Relaxed structures from a DFT study of Cd at the (10-11)[1-210] symmetric tilt grain boundary in hcp Ti

They can include metastable forms and reference structures, such as a clean host or a free molecule. Learned potentials proposed many of the starting structures, and made any amorphous part.

A periodic cell (120 Ti atoms), relaxed in r2SCAN with the first 10 atoms held:
120
Lattice="7.3393 -5.2894 0 7.3393 5.2894 0 0 0 26.9414" pbc="T T T"
Ti 5.872 -2.324 0
Ti 8.807 -2.324 0
Ti 1.468 0.16 0
Ti 4.404 0.16 0
Ti 7.339 0.16 0
Ti 10.275 0.16 0
Ti 13.211 0.16 0
Ti 4.404 2.965 0
Ti 7.339 2.965 0
Ti 10.275 2.965 0
Ti 7.339 -3.844 2.106
Ti 2.936 1.445 2.106
Ti 5.871 1.445 2.106
Ti 8.807 1.446 2.106
Ti 11.743 1.445 2.105
Ti 4.401 -1.063 2.42
Ti 7.337 -1.063 2.42
Ti 10.272 -1.063 2.42
Ti 5.869 4.226 2.42
Ti 8.804 4.227 2.42
Ti 5.869 -2.634 4.333
Ti 8.804 -2.635 4.333
Ti 4.4 2.655 4.333
Ti 7.337 2.655 4.333
Ti 10.272 2.655 4.333
Ti 7.333 -5.106 4.661
Ti 2.93 0.183 4.661
Ti 5.866 0.184 4.661
Ti 8.802 0.183 4.66
Ti 11.738 0.184 4.661
Ti 4.398 -1.404 6.568
Ti 7.334 -1.403 6.568
Ti 10.27 -1.403 6.568
Ti 5.866 3.885 6.568
Ti 8.802 3.887 6.568
Ti 5.864 -3.867 6.901
Ti 8.8 -3.866 6.903
Ti 4.396 1.423 6.901
Ti 7.332 1.423 6.902
Ti 10.267 1.423 6.902
Ti 2.928 -0.164 8.81
Ti 5.864 -0.163 8.81
Ti 8.799 -0.164 8.809
Ti 11.735 -0.163 8.81
Ti 7.332 5.126 8.81
Ti 4.394 -2.635 9.137
Ti 7.329 -2.635 9.137
Ti 10.266 -2.635 9.137
Ti 5.862 2.654 9.138
Ti 8.798 2.654 9.137
Ti 5.862 -4.207 11.051
Ti 8.798 -4.207 11.051
Ti 4.395 1.083 11.051
Ti 7.33 1.083 11.051
Ti 10.266 1.083 11.051
Ti 2.925 -1.426 11.365
Ti 5.861 -1.426 11.364
Ti 8.797 -1.426 11.365
Ti 11.732 -1.426 11.364
Ti 7.329 3.863 11.364
Ti 4.393 -2.942 13.47
Ti 7.329 -2.943 13.47
Ti 10.265 -2.942 13.47
Ti 1.457 -0.144 13.471
Ti 4.393 -0.144 13.471
Ti 7.329 -0.144 13.471
Ti 10.265 -0.144 13.471
Ti 13.2 -0.144 13.471
Ti 5.861 2.347 13.47
Ti 8.797 2.347 13.471
Ti 2.926 -1.427 15.577
Ti 5.861 -1.427 15.577
Ti 8.797 -1.427 15.578
Ti 11.733 -1.427 15.577
Ti 7.329 3.862 15.577
Ti 5.862 -4.207 15.891
Ti 8.798 -4.208 15.891
Ti 4.395 1.082 15.891
Ti 7.33 1.082 15.891
Ti 10.266 1.082 15.891
Ti 4.394 -2.636 17.805
Ti 7.33 -2.636 17.805
Ti 10.266 -2.636 17.805
Ti 5.862 2.653 17.805
Ti 8.798 2.653 17.804
Ti 2.928 -0.164 18.132
Ti 5.864 -0.165 18.132
Ti 8.8 -0.164 18.132
Ti 11.736 -0.165 18.132
Ti 7.332 5.125 18.132
Ti 5.864 -3.867 20.04
Ti 8.8 -3.867 20.04
Ti 4.396 1.422 20.04
Ti 7.332 1.422 20.04
Ti 10.268 1.422 20.04
Ti 4.398 -1.404 20.373
Ti 7.334 -1.404 20.373
Ti 10.27 -1.404 20.373
Ti 5.866 3.885 20.373
Ti 8.802 3.885 20.373
Ti 7.334 -5.107 22.281
Ti 2.93 0.183 22.281
Ti 5.866 0.182 22.281
Ti 8.802 0.183 22.281
Ti 11.737 0.183 22.281
Ti 5.868 -2.635 22.608
Ti 8.804 -2.635 22.608
Ti 4.401 2.654 22.608
Ti 7.336 2.654 22.608
Ti 10.272 2.654 22.608
Ti 4.401 -1.063 24.521
Ti 7.336 -1.063 24.521
Ti 10.272 -1.063 24.521
Ti 5.869 4.226 24.521
Ti 8.804 4.226 24.521
Ti 7.339 -3.844 24.836
Ti 2.935 1.445 24.836
Ti 5.871 1.445 24.835
Ti 8.806 1.445 24.836
Ti 11.742 1.445 24.836

A slab (1 Cd and 119 Ti atoms, net moment 18.3 μB), relaxed in r2SCAN with the first 10 atoms held:
120
Lattice="7.3393 -5.2894 0 7.3393 5.2894 0 0 0 37.78" pbc="T T F"
Ti 5.869 -2.306 20.013
Ti 8.804 -2.306 20.013
Ti 1.465 0.181 20.005
Ti 4.401 0.181 20.005
Ti 7.336 0.181 20.005
Ti 10.272 0.181 20.005
Ti 13.208 0.181 20.005
Ti 4.401 2.983 20.013
Ti 7.336 2.983 20.013
Ti 10.272 2.983 20.013
Ti 1.47 -0.277 6.49
Ti 4.406 -0.277 6.49
Ti 7.341 -0.277 6.49
Ti 10.277 -0.277 6.49
Ti 13.213 -0.276 6.49
Ti 4.406 -3.036 6.875
Ti 7.342 -3.036 6.875
Ti 10.277 -3.036 6.875
Ti 5.874 2.254 6.875
Ti 8.809 2.253 6.875
Ti 2.938 -1.372 8.613
Ti 5.874 -1.372 8.613
Ti 8.809 -1.372 8.613
Ti 11.745 -1.372 8.613
Ti 7.341 3.917 8.613
Ti 5.873 -4.213 8.948
Ti 8.809 -4.213 8.947
Ti 4.406 1.077 8.947
Ti 7.341 1.077 8.947
Ti 10.277 1.077 8.947
Ti 4.405 -2.627 10.857
Ti 7.341 -2.627 10.857
Ti 10.277 -2.627 10.857
Ti 5.873 2.662 10.857
Ti 8.809 2.662 10.857
Ti 2.937 -0.173 11.219
Ti 5.873 -0.173 11.219
Ti 8.809 -0.173 11.219
Ti 11.745 -0.173 11.219
Ti 7.341 5.117 11.219
Ti 5.873 -3.84 13.094
Ti 8.808 -3.841 13.094
Ti 4.405 1.449 13.094
Ti 7.34 1.449 13.094
Ti 10.276 1.449 13.094
Ti 4.404 -1.389 13.444
Ti 7.34 -1.389 13.444
Ti 10.276 -1.389 13.444
Ti 5.872 3.901 13.444
Ti 8.808 3.9 13.444
Ti 7.34 -5.082 15.344
Ti 2.936 0.207 15.344
Ti 5.872 0.207 15.344
Ti 8.808 0.208 15.344
Ti 11.743 0.207 15.344
Ti 5.871 -2.615 15.672
Ti 8.807 -2.614 15.672
Ti 4.403 2.675 15.672
Ti 7.339 2.675 15.672
Ti 10.275 2.675 15.672
Ti 1.467 -1.04 17.584
Ti 4.403 -1.039 17.582
Ti 7.338 -1.04 17.584
Ti 10.275 -1.04 17.583
Ti 13.21 -1.039 17.582
Ti 7.338 -3.822 17.902
Ti 2.933 1.468 17.902
Ti 5.87 1.468 17.901
Ti 8.805 1.467 17.903
Ti 11.741 1.468 17.901
Ti 7.334 -3.824 22.113
Ti 2.935 1.465 22.113
Ti 5.868 1.457 22.114
Ti 8.804 1.47 22.109
Ti 11.74 1.457 22.114
Ti 1.463 -1.034 22.435
Ti 4.395 -1.048 22.425
Ti 7.343 -1.042 22.433
Ti 10.263 -1.042 22.433
Ti 13.211 -1.048 22.425
Ti 5.869 -2.608 24.333
Ti 4.397 2.682 24.333
Ti 7.346 2.667 24.335
Ti 10.259 2.667 24.335
Ti 8.803 -2.645 24.351
Ti 7.321 -5.089 24.674
Ti 2.943 0.201 24.673
Ti 5.856 0.217 24.69
Ti 8.801 0.181 24.653
Ti 11.747 0.217 24.69
Ti 4.402 -1.429 26.556
Ti 7.327 -1.399 26.56
Ti 10.277 -1.399 26.559
Ti 5.862 3.861 26.556
Ti 8.802 3.919 26.579
Ti 5.888 -3.875 26.899
Ti 4.373 1.414 26.899
Ti 7.369 1.437 26.916
Ti 10.232 1.437 26.916
Ti 8.801 -3.833 26.985
Ti 2.915 -0.188 28.834
Ti 8.801 -0.21 28.808
Ti 5.874 -0.114 28.78
Ti 11.728 -0.113 28.781
Ti 7.347 5.102 28.834
Ti 4.399 -2.559 29.174
Ti 7.241 -2.61 29.155
Ti 10.359 -2.61 29.155
Ti 8.8 2.606 29.173
Ti 5.862 2.731 29.174
Ti 1.461 1.043 30.847
Ti 4.429 1 30.866
Ti 7.306 0.989 30.917
Ti 10.295 0.989 30.917
Ti 13.172 1 30.867
Ti 2.913 -1.53 31.312
Ti 5.861 -1.443 31.273
Ti 11.738 -1.443 31.274
Ti 7.346 3.759 31.311
Cd 8.8 -1.484 31.537

A slab (1 Cd and 120 Ti atoms, net moment 19.5 μB), relaxed in r2SCAN with the first 10 atoms held:
121
Lattice="7.3393 -5.2894 0 7.3393 5.2894 0 0 0 37.78" pbc="T T F"
Ti 5.869 -2.306 20.013
Ti 8.804 -2.306 20.013
Ti 1.465 0.181 20.005
Ti 4.401 0.181 20.005
Ti 7.336 0.181 20.005
Ti 10.272 0.181 20.005
Ti 13.208 0.181 20.005
Ti 4.401 2.983 20.013
Ti 7.336 2.983 20.013
Ti 10.272 2.983 20.013
Ti 1.463 -0.279 6.49
Ti 4.399 -0.279 6.49
Ti 7.334 -0.279 6.49
Ti 10.27 -0.279 6.49
Ti 13.206 -0.279 6.49
Ti 4.399 -3.038 6.875
Ti 7.335 -3.039 6.875
Ti 10.27 -3.039 6.875
Ti 5.867 2.251 6.875
Ti 8.803 2.251 6.875
Ti 2.931 -1.375 8.613
Ti 5.867 -1.374 8.613
Ti 8.802 -1.374 8.613
Ti 11.738 -1.375 8.613
Ti 7.335 3.915 8.613
Ti 5.867 -4.215 8.948
Ti 8.803 -4.215 8.948
Ti 4.399 1.074 8.948
Ti 7.335 1.074 8.948
Ti 10.271 1.074 8.948
Ti 4.399 -2.629 10.857
Ti 7.335 -2.629 10.857
Ti 10.27 -2.629 10.857
Ti 5.867 2.66 10.857
Ti 8.803 2.66 10.857
Ti 2.932 -0.175 11.219
Ti 5.868 -0.175 11.219
Ti 8.803 -0.175 11.219
Ti 11.739 -0.175 11.219
Ti 7.335 5.114 11.219
Ti 5.867 -3.842 13.094
Ti 8.803 -3.842 13.094
Ti 4.399 1.447 13.094
Ti 7.335 1.447 13.094
Ti 10.271 1.447 13.094
Ti 4.4 -1.391 13.444
Ti 7.336 -1.391 13.444
Ti 10.272 -1.391 13.444
Ti 5.868 3.899 13.444
Ti 8.804 3.899 13.444
Ti 7.336 -5.084 15.344
Ti 2.933 0.206 15.344
Ti 5.868 0.206 15.343
Ti 8.804 0.206 15.344
Ti 11.74 0.206 15.344
Ti 5.869 -2.616 15.672
Ti 8.805 -2.616 15.672
Ti 4.401 2.674 15.672
Ti 7.337 2.674 15.672
Ti 10.273 2.674 15.672
Ti 1.465 -1.04 17.583
Ti 4.401 -1.04 17.583
Ti 7.337 -1.04 17.583
Ti 10.273 -1.04 17.583
Ti 13.208 -1.04 17.583
Ti 7.337 -3.822 17.902
Ti 2.933 1.467 17.902
Ti 5.869 1.467 17.901
Ti 8.805 1.467 17.902
Ti 11.74 1.467 17.902
Ti 7.336 -3.828 22.115
Ti 2.932 1.463 22.113
Ti 5.868 1.463 22.113
Ti 8.803 1.463 22.112
Ti 11.739 1.463 22.113
Ti 1.461 -1.044 22.431
Ti 4.397 -1.043 22.429
Ti 7.333 -1.044 22.427
Ti 10.268 -1.043 22.429
Ti 13.204 -1.044 22.431
Ti 5.867 -2.62 24.337
Ti 8.799 -2.62 24.337
Ti 4.392 2.667 24.338
Ti 7.333 2.667 24.341
Ti 10.274 2.667 24.338
Ti 7.331 -5.092 24.679
Ti 2.929 0.2 24.674
Ti 5.865 0.206 24.672
Ti 8.796 0.207 24.672
Ti 11.733 0.2 24.674
Ti 4.411 -1.398 26.567
Ti 7.331 -1.396 26.568
Ti 10.251 -1.398 26.567
Ti 5.857 3.874 26.566
Ti 8.806 3.873 26.566
Ti 5.855 -3.865 26.91
Ti 8.804 -3.865 26.91
Ti 4.396 1.436 26.922
Ti 7.33 1.432 26.929
Ti 10.263 1.436 26.922
Ti 2.939 -0.179 28.804
Ti 11.721 -0.179 28.804
Ti 7.33 5.118 28.766
Ti 5.857 -0.141 28.869
Ti 8.803 -0.141 28.868
Ti 7.329 -2.577 29.142
Ti 4.412 -2.6 29.153
Ti 10.246 -2.6 29.153
Ti 5.86 2.687 29.201
Ti 8.798 2.687 29.201
Ti 1.464 0.999 30.852
Ti 4.356 1.019 30.937
Ti 10.304 1.019 30.938
Ti 13.196 0.998 30.851
Ti 7.33 1.041 30.96
Ti 5.872 -1.562 31.32
Ti 8.784 -1.562 31.32
Ti 2.943 -1.495 31.326
Ti 11.714 -1.496 31.326
Ti 7.329 3.869 31.323
Cd 7.329 -3.784 33.176

A slab (1 Cd and 119 Ti atoms, net moment 22.4 μB), relaxed in r2SCAN with the first 10 atoms held:
120
Lattice="7.3393 -5.2894 0 7.3393 5.2894 0 0 0 37.78" pbc="T T F"
Ti 5.869 -2.306 20.013
Ti 8.804 -2.306 20.013
Ti 1.465 0.181 20.005
Ti 4.401 0.181 20.005
Ti 7.336 0.181 20.005
Ti 10.272 0.181 20.005
Ti 13.208 0.181 20.005
Ti 4.401 2.983 20.013
Ti 7.336 2.983 20.013
Ti 10.272 2.983 20.013
Ti 1.462 -0.28 6.49
Ti 4.398 -0.282 6.49
Ti 7.334 -0.28 6.491
Ti 10.269 -0.281 6.49
Ti 13.206 -0.281 6.49
Ti 4.4 -3.041 6.876
Ti 7.336 -3.04 6.876
Ti 10.272 -3.041 6.876
Ti 5.868 2.249 6.876
Ti 8.804 2.25 6.875
Ti 2.931 -1.376 8.613
Ti 5.867 -1.376 8.613
Ti 8.803 -1.376 8.613
Ti 11.738 -1.376 8.613
Ti 7.335 3.913 8.613
Ti 5.869 -4.217 8.948
Ti 8.804 -4.217 8.948
Ti 4.401 1.072 8.948
Ti 7.337 1.073 8.948
Ti 10.272 1.073 8.948
Ti 4.4 -2.631 10.857
Ti 7.336 -2.631 10.857
Ti 10.272 -2.631 10.857
Ti 5.868 2.659 10.857
Ti 8.804 2.659 10.857
Ti 2.933 -0.177 11.219
Ti 5.869 -0.177 11.219
Ti 8.805 -0.176 11.219
Ti 11.741 -0.177 11.219
Ti 7.337 5.113 11.219
Ti 5.868 -3.844 13.094
Ti 8.804 -3.844 13.094
Ti 4.401 1.446 13.094
Ti 7.336 1.446 13.094
Ti 10.272 1.446 13.094
Ti 4.402 -1.392 13.445
Ti 7.337 -1.392 13.444
Ti 10.273 -1.392 13.445
Ti 5.87 3.897 13.445
Ti 8.805 3.897 13.445
Ti 7.337 -5.084 15.344
Ti 2.933 0.205 15.344
Ti 5.869 0.205 15.344
Ti 8.805 0.205 15.344
Ti 11.74 0.205 15.344
Ti 5.87 -2.617 15.672
Ti 8.805 -2.616 15.672
Ti 4.402 2.673 15.672
Ti 7.337 2.673 15.672
Ti 10.273 2.673 15.672
Ti 1.465 -1.041 17.583
Ti 4.401 -1.041 17.583
Ti 7.337 -1.041 17.584
Ti 10.273 -1.041 17.583
Ti 13.208 -1.041 17.583
Ti 7.337 -3.823 17.902
Ti 2.933 1.466 17.902
Ti 5.869 1.466 17.901
Ti 8.805 1.466 17.902
Ti 11.74 1.466 17.902
Ti 7.336 -3.824 22.113
Ti 2.936 1.465 22.113
Ti 5.868 1.462 22.115
Ti 8.805 1.466 22.115
Ti 11.742 1.462 22.115
Ti 1.467 -1.042 22.43
Ti 4.402 -1.046 22.427
Ti 7.34 -1.043 22.429
Ti 10.273 -1.043 22.429
Ti 13.21 -1.046 22.427
Ti 5.876 -2.613 24.343
Ti 8.807 -2.62 24.335
Ti 4.399 2.676 24.343
Ti 7.339 2.67 24.344
Ti 10.275 2.67 24.344
Ti 7.335 -5.092 24.666
Ti 2.941 0.198 24.665
Ti 5.869 0.207 24.676
Ti 8.807 0.2 24.671
Ti 11.746 0.207 24.675
Ti 4.397 -1.397 26.576
Ti 7.332 -1.393 26.587
Ti 10.285 -1.393 26.586
Ti 5.88 3.893 26.577
Ti 8.809 3.895 26.567
Ti 5.875 -3.852 26.906
Ti 8.807 -3.832 26.894
Ti 4.399 1.437 26.906
Ti 7.343 1.423 26.917
Ti 10.272 1.423 26.919
Ti 2.916 -0.17 28.795
Ti 5.842 -0.137 28.832
Ti 11.776 -0.138 28.835
Ti 7.362 5.119 28.795
Ti 8.809 -0.207 28.872
Ti 8.802 2.649 29.14
Ti 4.415 -2.599 29.161
Ti 7.321 -2.58 29.184
Ti 10.284 -2.582 29.182
Ti 5.851 2.69 29.162
Ti 7.369 1.033 30.927
Ti 10.243 1.034 30.928
Ti 5.833 -4.188 31
Ti 4.437 1.1 30.996
Ti 2.925 -1.489 31.246
Cd 1.465 1 31.182
Ti 7.333 3.803 31.243
Ti 5.863 -1.437 31.265
Ti 11.731 -1.438 31.265
Ti 8.798 -1.481 31.381

A slab (120 Ti atoms, net moment 22.5 μB), relaxed in r2SCAN with the first 10 atoms held:
120
Lattice="7.3393 -5.2894 0 7.3393 5.2894 0 0 0 37.78" pbc="T T F"
Ti 5.869 -2.306 20.013
Ti 8.804 -2.306 20.013
Ti 1.465 0.181 20.005
Ti 4.401 0.181 20.005
Ti 7.336 0.181 20.005
Ti 10.272 0.181 20.005
Ti 13.208 0.181 20.005
Ti 4.401 2.983 20.013
Ti 7.336 2.983 20.013
Ti 10.272 2.983 20.013
Ti 1.457 -0.279 6.49
Ti 4.393 -0.279 6.49
Ti 7.328 -0.279 6.49
Ti 10.264 -0.279 6.49
Ti 13.2 -0.279 6.49
Ti 4.397 -3.038 6.875
Ti 7.333 -3.038 6.875
Ti 10.268 -3.038 6.875
Ti 5.865 2.251 6.875
Ti 8.8 2.251 6.875
Ti 2.927 -1.374 8.613
Ti 5.863 -1.374 8.613
Ti 8.798 -1.374 8.613
Ti 11.734 -1.374 8.613
Ti 7.331 3.915 8.613
Ti 5.866 -4.214 8.948
Ti 8.802 -4.215 8.948
Ti 4.398 1.075 8.948
Ti 7.334 1.075 8.948
Ti 10.27 1.075 8.948
Ti 4.397 -2.629 10.857
Ti 7.333 -2.629 10.857
Ti 10.269 -2.629 10.857
Ti 5.865 2.661 10.857
Ti 8.801 2.661 10.857
Ti 2.931 -0.174 11.219
Ti 5.866 -0.174 11.219
Ti 8.802 -0.174 11.219
Ti 11.738 -0.175 11.219
Ti 7.334 5.115 11.219
Ti 5.866 -3.842 13.094
Ti 8.802 -3.842 13.094
Ti 4.398 1.448 13.094
Ti 7.334 1.448 13.094
Ti 10.27 1.448 13.094
Ti 4.399 -1.39 13.444
Ti 7.335 -1.39 13.444
Ti 10.27 -1.39 13.444
Ti 5.867 3.899 13.444
Ti 8.803 3.899 13.444
Ti 7.335 -5.083 15.344
Ti 2.931 0.206 15.344
Ti 5.867 0.206 15.344
Ti 8.802 0.206 15.344
Ti 11.738 0.206 15.344
Ti 5.867 -2.615 15.672
Ti 8.803 -2.615 15.672
Ti 4.399 2.674 15.672
Ti 7.335 2.674 15.672
Ti 10.271 2.674 15.672
Ti 1.463 -1.041 17.583
Ti 4.399 -1.04 17.583
Ti 7.335 -1.04 17.583
Ti 10.271 -1.04 17.583
Ti 13.206 -1.04 17.583
Ti 7.336 -3.822 17.902
Ti 2.932 1.467 17.902
Ti 5.868 1.467 17.901
Ti 8.804 1.467 17.902
Ti 11.739 1.467 17.902
Ti 7.335 -3.826 22.114
Ti 2.935 1.464 22.114
Ti 5.868 1.463 22.113
Ti 8.804 1.464 22.115
Ti 11.741 1.463 22.113
Ti 1.465 -1.042 22.428
Ti 4.4 -1.044 22.429
Ti 7.336 -1.043 22.429
Ti 10.272 -1.043 22.429
Ti 13.208 -1.044 22.429
Ti 5.87 -2.618 24.342
Ti 8.804 -2.62 24.338
Ti 4.399 2.672 24.342
Ti 7.339 2.67 24.34
Ti 10.269 2.67 24.339
Ti 7.335 -5.087 24.673
Ti 2.932 0.203 24.673
Ti 5.867 0.205 24.674
Ti 8.803 0.201 24.673
Ti 11.739 0.205 24.674
Ti 4.401 -1.402 26.566
Ti 7.333 -1.4 26.569
Ti 10.273 -1.4 26.569
Ti 5.867 3.888 26.566
Ti 8.803 3.891 26.571
Ti 5.867 -3.863 26.92
Ti 8.802 -3.858 26.917
Ti 4.398 1.426 26.92
Ti 7.336 1.429 26.918
Ti 10.269 1.429 26.918
Ti 2.927 -0.152 28.835
Ti 8.803 -0.155 28.834
Ti 5.869 -0.149 28.835
Ti 11.736 -0.149 28.835
Ti 7.339 5.137 28.835
Ti 4.398 -2.599 29.168
Ti 7.333 -2.604 29.168
Ti 10.27 -2.604 29.168
Ti 5.866 2.69 29.168
Ti 8.801 2.682 29.169
Ti 1.463 1.027 30.916
Ti 4.401 1.025 30.905
Ti 7.332 1.025 30.911
Ti 10.273 1.025 30.911
Ti 13.204 1.025 30.905
Ti 2.928 -1.506 31.291
Ti 5.864 -1.503 31.289
Ti 8.801 -1.507 31.291
Ti 11.737 -1.503 31.289
Ti 7.334 3.783 31.291
